Relaxed structures: Fm-3m Pt(111) on Pnma Ir3Si4(100)

12 cells of Pt(111) on 4 of Ir3Si4(100), with [10-1] along [001]; the film is strained by +4.0% and +2.1% in the plane and −3.6% along its normal. The learned potential PET-MAD placed the film on the substrate, for up to three pairs of terminations. DFT then relaxed up to 6 Å on each side of the interface, with the rest of the substrate held and the rest of the film rigid, and the same atoms of each slab alone.

The interface (Ir48Pt72Si64), relaxed in r2SCAN+rVV10:
184
Lattice="0 5.7901 0 -14.764 0 0 0 0 44.8" pbc="T T F"
Si -11.995 2.576 7.277
Si -8.304 2.576 7.277
Si -4.613 2.576 7.277
Si -0.922 2.576 7.277
Ir -13.842 1.188 7.616
Ir -10.151 1.188 7.616
Ir -6.46 1.188 7.616
Ir -2.769 1.188 7.616
Ir -11.997 4.546 8.672
Ir -8.306 4.546 8.672
Ir -4.615 4.546 8.672
Ir -0.924 4.546 8.672
Si -13.842 3.057 9.011
Si -10.152 3.057 9.011
Si -6.46 3.057 9.011
Si -2.769 3.057 9.011
Si -13.84 0.388 9.78
Si -10.149 0.388 9.78
Si -6.458 0.388 9.78
Si -2.767 0.388 9.78
Si -11.995 3.535 10.78
Si -8.303 3.535 10.78
Si -4.612 3.535 10.78
Si -0.921 3.535 10.78
Ir -11.998 0.01 11.402
Ir -8.307 0.01 11.402
Ir -4.616 0.01 11.402
Ir -0.925 0.01 11.402
Ir -13.842 2.257 11.364
Ir -10.151 2.257 11.364
Ir -6.46 2.257 11.364
Ir -2.769 2.257 11.364
Si -13.841 4.536 12.408
Si -10.15 4.536 12.408
Si -6.459 4.536 12.408
Si -2.768 4.536 12.408
Si -11.996 1.641 13.161
Si -8.305 1.641 13.161
Si -4.614 1.641 13.161
Si -0.923 1.641 13.161
Ir -13.841 2.893 14.177
Ir -10.15 2.893 14.177
Ir -6.459 2.893 14.177
Ir -2.768 2.893 14.177
Ir -11.996 5.17 14.218
Ir -8.305 5.17 14.218
Ir -4.614 5.17 14.218
Ir -0.923 5.17 14.218
Si -13.841 0.646 14.79
Si -10.15 0.646 14.79
Si -6.459 0.646 14.79
Si -2.768 0.646 14.79
Si -11.996 3.342 15.788
Si -8.305 3.342 15.788
Si -4.614 3.342 15.788
Si -0.923 3.342 15.788
Si -11.996 0.152 16.562
Si -8.305 0.152 16.562
Si -4.614 0.152 16.562
Si -0.923 0.152 16.562
Ir -13.841 1.764 16.907
Ir -10.15 1.764 16.907
Ir -6.459 1.764 16.907
Ir -2.768 1.764 16.907
Ir -11.996 4.026 18.092
Ir -8.305 4.026 18.092
Ir -4.614 4.026 18.092
Ir -0.923 4.026 18.092
Si -13.841 5.638 18.436
Si -10.15 5.638 18.436
Si -6.459 5.638 18.436
Si -2.768 5.638 18.436
Si -13.841 2.448 19.211
Si -10.15 2.448 19.211
Si -6.459 2.448 19.211
Si -2.768 2.448 19.211
Si -8.309 5.15 20.215
Si -4.611 5.148 20.215
Si -12.005 5.156 20.223
Si -0.914 5.154 20.225
Ir -6.46 0.619 20.743
Ir -13.84 0.633 20.759
Ir -10.159 0.624 20.793
Ir -2.76 0.621 20.797
Ir -12.006 2.914 20.834
Ir -8.31 2.891 20.786
Ir -4.605 2.886 20.776
Ir -0.915 2.912 20.844
Si -10.146 4.149 21.847
Si -6.456 4.11 21.843
Si -2.777 4.152 21.849
Si -13.848 4.163 21.893
Si -11.897 1.338 22.648
Si -8.264 1.319 22.629
Si -4.655 1.324 22.632
Si -1.062 1.335 22.665
Ir -6.459 0.031 23.486
Ir -13.86 0.136 23.534
Ir -8.394 3.497 23.534
Ir -4.55 3.502 23.522
Ir -9.988 0.028 23.63
Ir -2.954 0.026 23.644
Ir -11.909 3.627 23.61
Ir -1.05 3.618 23.628
Si -13.857 2.459 24.282
Si -6.462 2.325 24.394
Si -10.219 2.213 24.52
Si -2.736 2.209 24.553
Si -11.98 5.747 24.903
Si -0.97 5.736 24.922
Si -7.935 4.977 25.236
Si -5.07 4.859 25.301
Pt -6.447 0.732 26.263
Pt -3.923 2.992 26.434
Pt -9.136 3.136 26.384
Pt -13.851 2.915 26.534
Pt -1.487 4.221 26.527
Pt -11.512 4.27 26.543
Pt -13.865 5.763 26.486
Pt -3.655 0.246 26.56
Pt -9.221 0.361 26.612
Pt -11.559 1.554 26.554
Pt -1.369 1.554 26.581
Pt -6.555 3.458 26.567
Pt -5.534 0.116 28.747
Pt -7.939 1.606 28.686
Pt -8.033 4.511 28.715
Pt -0.664 0.072 28.817
Pt -3.095 1.606 28.835
Pt -10.433 2.989 28.795
Pt -12.991 4.447 28.839
Pt -3.098 4.459 28.803
Pt -10.588 0.088 28.855
Pt -12.993 1.548 28.864
Pt -5.469 2.998 28.89
Pt -0.634 2.995 28.868
Pt -7.201 0.14 30.949
Pt -12.141 0.127 31.039
Pt -2.297 0.136 30.999
Pt -14.613 1.558 31.028
Pt -9.633 1.561 30.97
Pt -4.751 1.565 31.027
Pt -12.098 3.022 30.986
Pt -7.222 3.042 30.961
Pt -2.304 3.043 31.024
Pt -14.592 4.47 31.025
Pt -9.649 4.472 30.992
Pt -4.748 4.508 31.012
Pt -13.79 0.133 33.161
Pt -8.868 0.133 33.161
Pt -3.947 0.133 33.161
Pt -11.329 1.581 33.161
Pt -6.408 1.581 33.161
Pt -1.486 1.581 33.161
Pt -13.79 3.028 33.161
Pt -8.868 3.028 33.161
Pt -3.947 3.028 33.161
Pt -11.329 4.476 33.161
Pt -6.408 4.476 33.161
Pt -1.486 4.476 33.161
Pt -10.518 0.136 35.325
Pt -5.597 0.136 35.325
Pt -0.676 0.136 35.325
Pt -12.979 1.583 35.325
Pt -8.058 1.583 35.325
Pt -3.136 1.583 35.325
Pt -10.518 3.031 35.325
Pt -5.597 3.031 35.325
Pt -0.676 3.031 35.325
Pt -12.979 4.478 35.325
Pt -8.058 4.478 35.325
Pt -3.136 4.478 35.325
Pt -12.167 0.14 37.527
Pt -7.246 0.14 37.527
Pt -2.325 0.14 37.527
Pt -14.628 1.587 37.527
Pt -9.707 1.587 37.527
Pt -4.785 1.587 37.527
Pt -12.167 3.035 37.527
Pt -7.246 3.035 37.527
Pt -2.325 3.035 37.527
Pt -14.628 4.482 37.527
Pt -9.707 4.482 37.527
Pt -4.785 4.482 37.527

The strained slab of Fm-3m Pt(111) alone (Pt72), relaxed in r2SCAN+rVV10:
72
Lattice="0 5.7901 0 -14.764 0 0 0 0 24" pbc="T T F"
Pt -13.755 0.149 6.573
Pt -8.833 0.149 6.573
Pt -3.911 0.148 6.573
Pt -11.293 1.596 6.573
Pt -6.372 1.596 6.573
Pt -1.45 1.596 6.573
Pt -13.755 3.044 6.573
Pt -8.834 3.044 6.573
Pt -3.912 3.045 6.573
Pt -11.295 4.492 6.573
Pt -6.374 4.491 6.573
Pt -1.452 4.492 6.573
Pt -10.496 0.146 8.778
Pt -5.575 0.146 8.777
Pt -0.654 0.146 8.778
Pt -12.957 1.594 8.777
Pt -8.036 1.594 8.777
Pt -3.114 1.594 8.777
Pt -10.497 3.042 8.777
Pt -5.575 3.041 8.778
Pt -0.654 3.042 8.778
Pt -12.957 4.489 8.778
Pt -8.036 4.489 8.778
Pt -3.114 4.489 8.778
Pt -12.143 0.145 10.93
Pt -7.222 0.145 10.93
Pt -2.301 0.145 10.93
Pt -14.604 1.592 10.93
Pt -9.682 1.592 10.93
Pt -4.761 1.592 10.93
Pt -12.143 3.039 10.93
Pt -7.222 3.04 10.93
Pt -2.301 3.039 10.93
Pt -14.604 4.487 10.93
Pt -9.683 4.487 10.93
Pt -4.762 4.487 10.93
Pt -13.793 0.144 13.083
Pt -8.872 0.144 13.083
Pt -3.951 0.144 13.083
Pt -11.333 1.592 13.083
Pt -6.412 1.592 13.083
Pt -1.49 1.592 13.083
Pt -13.793 3.039 13.083
Pt -8.872 3.039 13.083
Pt -3.951 3.039 13.083
Pt -11.333 4.487 13.083
Pt -6.412 4.487 13.083
Pt -1.49 4.487 13.083
Pt -10.522 0.147 15.247
Pt -5.601 0.147 15.247
Pt -0.68 0.147 15.247
Pt -12.983 1.594 15.247
Pt -8.062 1.594 15.247
Pt -3.14 1.594 15.247
Pt -10.522 3.042 15.247
Pt -5.601 3.042 15.247
Pt -0.68 3.042 15.247
Pt -12.983 4.489 15.247
Pt -8.062 4.489 15.247
Pt -3.14 4.489 15.247
Pt -12.171 0.15 17.448
Pt -7.25 0.15 17.448
Pt -2.329 0.15 17.448
Pt -14.632 1.598 17.448
Pt -9.71 1.598 17.448
Pt -4.789 1.598 17.448
Pt -12.171 3.046 17.448
Pt -7.25 3.046 17.448
Pt -2.329 3.046 17.448
Pt -14.632 4.493 17.448
Pt -9.71 4.493 17.448
Pt -4.789 4.493 17.448

The interface (Ir48Pt72Si64), relaxed in r2SCAN+rVV10:
184
Lattice="0 5.7901 0 -14.764 0 0 0 0 44.8" pbc="T T F"
Si -12.001 1.752 7.211
Si -8.31 1.752 7.211
Si -4.619 1.752 7.211
Si -0.928 1.752 7.211
Ir -13.847 2.943 8.143
Ir -10.156 2.943 8.143
Ir -6.465 2.943 8.143
Ir -2.774 2.943 8.143
Ir -12.004 5.164 8.095
Ir -8.313 5.164 8.095
Ir -4.622 5.164 8.095
Ir -0.931 5.164 8.095
Si -13.849 0.625 8.536
Si -10.158 0.625 8.536
Si -6.467 0.625 8.536
Si -2.776 0.625 8.536
Si -11.999 3.32 9.668
Si -8.308 3.32 9.668
Si -4.617 3.32 9.668
Si -0.926 3.32 9.668
Si -11.998 0.152 10.381
Si -8.307 0.152 10.381
Si -4.616 0.152 10.381
Si -0.925 0.152 10.381
Ir -13.843 1.72 10.771
Ir -10.152 1.72 10.771
Ir -6.461 1.72 10.771
Ir -2.77 1.72 10.771
Ir -11.997 4.027 11.946
Ir -8.306 4.027 11.946
Ir -4.615 4.027 11.946
Ir -0.924 4.027 11.946
Si -13.841 5.638 12.291
Si -10.15 5.638 12.291
Si -6.459 5.638 12.291
Si -2.768 5.638 12.291
Si -13.841 2.448 13.066
Si -10.15 2.448 13.066
Si -6.459 2.448 13.066
Si -2.768 2.448 13.066
Si -11.996 5.144 14.063
Si -8.305 5.144 14.063
Si -4.614 5.144 14.063
Si -0.923 5.144 14.063
Ir -13.841 0.62 14.636
Ir -10.15 0.62 14.636
Ir -6.459 0.62 14.636
Ir -2.768 0.62 14.636
Ir -11.996 2.897 14.676
Ir -8.305 2.897 14.676
Ir -4.614 2.897 14.676
Ir -0.923 2.897 14.676
Si -13.841 4.149 15.692
Si -10.15 4.149 15.692
Si -6.459 4.149 15.692
Si -2.768 4.149 15.692
Si -11.996 1.254 16.445
Si -8.305 1.254 16.445
Si -4.614 1.254 16.445
Si -0.923 1.254 16.445
Ir -13.841 0.002 17.461
Ir -10.15 0.002 17.461
Ir -6.459 0.002 17.461
Ir -2.768 0.002 17.461
Ir -11.996 3.515 17.502
Ir -8.305 3.515 17.502
Ir -4.614 3.515 17.502
Ir -0.923 3.515 17.502
Si -13.841 2.249 18.075
Si -10.15 2.249 18.075
Si -6.459 2.249 18.075
Si -2.768 2.249 18.075
Si -11.996 5.343 19.072
Si -8.305 5.343 19.072
Si -4.614 5.343 19.072
Si -0.923 5.343 19.072
Si -11.988 2.741 19.85
Si -4.621 2.742 19.85
Si -0.924 2.724 19.838
Si -8.304 2.749 19.856
Ir -13.836 1.107 20.168
Ir -2.774 1.111 20.173
Ir -10.152 1.151 20.218
Ir -6.457 1.15 20.215
Ir -11.998 4.638 21.379
Ir -8.302 4.642 21.363
Ir -4.611 4.636 21.38
Ir -0.925 4.632 21.354
Si -13.827 3.014 21.706
Si -2.787 3.014 21.714
Si -10.139 3.082 21.771
Si -6.469 3.081 21.773
Si -13.891 0.38 22.441
Si -2.717 0.388 22.451
Si -10.232 0.523 22.53
Si -6.382 0.524 22.524
Si -0.927 3.471 23.465
Si -12.001 3.518 23.554
Si -4.608 3.522 23.563
Si -8.308 3.593 23.57
Ir -8.301 0.123 23.941
Ir -12.098 0.016 24.038
Ir -4.52 0.024 24.032
Ir -13.86 2.216 23.993
Ir -2.752 2.223 24.01
Ir -0.92 5.74 24.042
Ir -10.141 2.342 24.162
Ir -6.474 2.341 24.171
Si -13.898 4.367 25.016
Si -2.713 4.396 25.039
Si -6.452 4.829 24.98
Si -10.142 4.863 24.993
Pt -0.945 1.393 26.339
Pt -8.357 2.133 26.311
Pt -5.88 0.814 26.466
Pt -10.796 0.88 26.481
Pt -13.262 2.651 26.648
Pt -8.326 5.103 26.619
Pt -3.376 0.024 26.676
Pt -3.378 2.747 26.671
Pt -0.912 4.257 26.67
Pt -13.261 5.723 26.703
Pt -5.95 3.527 26.755
Pt -10.796 3.634 26.765
Pt -7.402 0.978 28.773
Pt -9.799 2.354 28.836
Pt -0.107 2.648 28.839
Pt -5.027 5.333 28.824
Pt -12.307 1.172 28.903
Pt -2.451 1.169 28.888
Pt -4.929 2.412 28.933
Pt -7.493 3.844 28.902
Pt -12.412 4.059 28.895
Pt -2.552 4.094 28.907
Pt -9.924 5.329 28.871
Pt -0.063 5.603 28.896
Pt -9.06 1.034 31.046
Pt -6.635 5.388 31.045
Pt -4.15 1.016 31.072
Pt -13.994 1.165 31.062
Pt -6.629 2.469 31.064
Pt -11.512 2.58 31.058
Pt -1.704 2.571 31.068
Pt -9.093 3.942 31.062
Pt -14.02 4.03 31.065
Pt -4.184 3.957 31.073
Pt -1.692 5.45 31.077
Pt -11.544 5.454 31.075
Pt -10.73 1.086 33.223
Pt -5.809 1.086 33.223
Pt -0.887 1.086 33.223
Pt -13.191 2.534 33.223
Pt -8.269 2.534 33.223
Pt -3.348 2.534 33.223
Pt -10.73 3.981 33.223
Pt -5.809 3.981 33.223
Pt -0.887 3.981 33.223
Pt -13.191 5.429 33.223
Pt -8.269 5.429 33.223
Pt -3.348 5.429 33.223
Pt -12.38 1.089 35.387
Pt -7.459 1.089 35.387
Pt -2.537 1.089 35.387
Pt -9.919 2.536 35.387
Pt -4.998 2.536 35.387
Pt -0.076 2.536 35.387
Pt -12.38 3.984 35.387
Pt -7.459 3.984 35.387
Pt -2.537 3.984 35.387
Pt -9.919 5.431 35.387
Pt -4.998 5.431 35.387
Pt -0.076 5.431 35.387
Pt -14.029 1.093 37.588
Pt -9.107 1.093 37.588
Pt -4.186 1.093 37.588
Pt -11.568 2.54 37.588
Pt -6.647 2.54 37.588
Pt -1.726 2.54 37.588
Pt -14.029 3.988 37.588
Pt -9.107 3.988 37.588
Pt -4.186 3.988 37.588
Pt -11.568 5.435 37.588
Pt -6.647 5.435 37.588
Pt -1.726 5.435 37.588

The interface (Ir48Pt72Si64), relaxed in r2SCAN+rVV10:
184
Lattice="0 5.7901 0 -14.764 0 0 0 0 44.8" pbc="T T F"
Si -13.845 0.451 7.094
Si -10.154 0.451 7.094
Si -6.463 0.451 7.094
Si -2.772 0.451 7.094
Si -11.999 3.456 8.004
Si -8.308 3.456 8.004
Si -4.617 3.456 8.004
Si -0.926 3.456 8.004
Ir -12 5.743 8.578
Ir -8.309 5.743 8.578
Ir -4.618 5.743 8.578
Ir -0.927 5.743 8.578
Ir -13.846 2.203 8.654
Ir -10.155 2.203 8.654
Ir -6.464 2.203 8.654
Ir -2.773 2.203 8.654
Si -13.845 4.491 9.589
Si -10.155 4.491 9.589
Si -6.464 4.491 9.589
Si -2.773 4.491 9.589
Si -11.999 1.642 10.373
Si -8.308 1.642 10.373
Si -4.617 1.642 10.373
Si -0.926 1.642 10.373
Ir -13.846 2.914 11.435
Ir -10.155 2.914 11.435
Ir -6.464 2.914 11.435
Ir -2.773 2.914 11.435
Ir -11.998 5.169 11.427
Ir -8.307 5.169 11.427
Ir -4.616 5.169 11.427
Ir -0.925 5.169 11.427
Si -13.843 0.644 11.997
Si -10.152 0.644 11.997
Si -6.461 0.644 11.997
Si -2.77 0.644 11.997
Si -11.996 3.342 13.005
Si -8.305 3.342 13.005
Si -4.614 3.342 13.005
Si -0.923 3.342 13.005
Si -11.996 0.152 13.78
Si -8.305 0.152 13.78
Si -4.614 0.152 13.78
Si -0.923 0.152 13.78
Ir -13.841 1.764 14.124
Ir -10.15 1.764 14.124
Ir -6.459 1.764 14.124
Ir -2.768 1.764 14.124
Ir -11.996 4.026 15.309
Ir -8.305 4.026 15.309
Ir -4.614 4.026 15.309
Ir -0.923 4.026 15.309
Si -13.841 5.638 15.653
Si -10.15 5.638 15.653
Si -6.459 5.638 15.653
Si -2.768 5.638 15.653
Si -13.841 2.448 16.428
Si -10.15 2.448 16.428
Si -6.459 2.448 16.428
Si -2.768 2.448 16.428
Si -11.996 5.144 17.425
Si -8.305 5.144 17.425
Si -4.614 5.144 17.425
Si -0.923 5.144 17.425
Ir -13.841 0.62 17.998
Ir -10.15 0.62 17.998
Ir -6.459 0.62 17.998
Ir -2.768 0.62 17.998
Ir -11.996 2.897 18.039
Ir -8.305 2.897 18.039
Ir -4.614 2.897 18.039
Ir -0.923 2.897 18.039
Si -13.841 4.149 19.055
Si -10.15 4.149 19.055
Si -6.459 4.149 19.055
Si -2.768 4.149 19.055
Si -12.003 1.26 19.829
Si -8.287 1.265 19.832
Si -4.643 1.281 19.855
Si -0.9 1.282 19.853
Ir -2.769 0.021 20.817
Ir -13.803 5.772 20.845
Ir -10.145 5.767 20.78
Ir -12.02 3.482 20.853
Ir -8.264 3.479 20.869
Ir -4.639 3.526 20.867
Ir -0.91 3.533 20.861
Ir -6.499 5.771 20.85
Si -10.142 2.237 21.429
Si -2.773 2.278 21.537
Si -13.87 2.204 21.61
Si -6.428 2.186 21.661
Si -4.627 5.481 22.334
Si -0.911 5.484 22.341
Si -11.979 5.322 22.411
Si -8.316 5.322 22.421
Si -11.953 2.771 23.208
Si -8.343 2.781 23.238
Si -4.598 3.122 23.282
Si -0.937 3.111 23.27
Ir -10.146 1.075 23.48
Ir -2.769 1.678 23.774
Ir -13.959 1.699 23.903
Ir -6.34 1.758 23.991
Ir -11.584 4.654 24.606
Ir -8.744 4.666 24.629
Ir -4.595 5.179 24.592
Ir -0.912 5.164 24.603
Si -13.757 3.79 24.977
Si -2.759 3.751 24.961
Si -6.543 3.87 25.031
Si -10.165 2.757 25.106
Pt -10.091 0.865 26.448
Pt -0.268 1.038 26.635
Pt -5.192 1.057 26.621
Pt -12.506 2.473 26.59
Pt -7.728 2.461 26.631
Pt -2.728 2.342 26.76
Pt -2.738 5.375 26.778
Pt -12.678 5.474 26.845
Pt -7.518 5.457 26.822
Pt -5.122 3.83 26.912
Pt -0.289 3.839 26.923
Pt -10.173 4.013 27.012
Pt -1.865 0.979 29.006
Pt -11.73 1.058 28.956
Pt -6.821 1.086 28.977
Pt -14.197 2.396 29.005
Pt -4.366 2.412 29.043
Pt -9.296 2.465 29.002
Pt -11.847 3.92 29.048
Pt -6.871 3.918 29.037
Pt -1.984 3.871 29.041
Pt -4.395 5.403 29.014
Pt -9.268 5.468 29.022
Pt -14.256 5.352 29.053
Pt -13.408 1.002 31.199
Pt -3.56 1.009 31.212
Pt -8.485 1.056 31.213
Pt -10.965 2.462 31.182
Pt -6.045 2.474 31.198
Pt -1.121 2.451 31.199
Pt -13.441 3.895 31.222
Pt -8.517 3.944 31.198
Pt -3.608 3.918 31.218
Pt -1.131 5.333 31.215
Pt -10.96 5.373 31.191
Pt -6.043 5.382 31.196
Pt -10.151 1.02 33.361
Pt -5.23 1.02 33.361
Pt -0.308 1.02 33.361
Pt -12.612 2.468 33.361
Pt -7.69 2.468 33.361
Pt -2.769 2.468 33.361
Pt -10.151 3.915 33.361
Pt -5.23 3.915 33.361
Pt -0.308 3.915 33.361
Pt -12.612 5.363 33.361
Pt -7.69 5.363 33.361
Pt -2.769 5.363 33.361
Pt -11.801 1.023 35.525
Pt -6.88 1.023 35.525
Pt -1.959 1.023 35.525
Pt -14.262 2.47 35.525
Pt -9.341 2.47 35.525
Pt -4.419 2.47 35.525
Pt -11.801 3.918 35.525
Pt -6.88 3.918 35.525
Pt -1.959 3.918 35.525
Pt -14.262 5.365 35.525
Pt -9.341 5.365 35.525
Pt -4.419 5.365 35.525
Pt -13.45 1.026 37.726
Pt -8.529 1.026 37.726
Pt -3.607 1.026 37.726
Pt -10.989 2.474 37.726
Pt -6.068 2.474 37.726
Pt -1.147 2.474 37.726
Pt -13.45 3.922 37.726
Pt -8.529 3.922 37.726
Pt -3.607 3.922 37.726
Pt -10.989 5.369 37.726
Pt -6.068 5.369 37.726
Pt -1.147 5.369 37.726
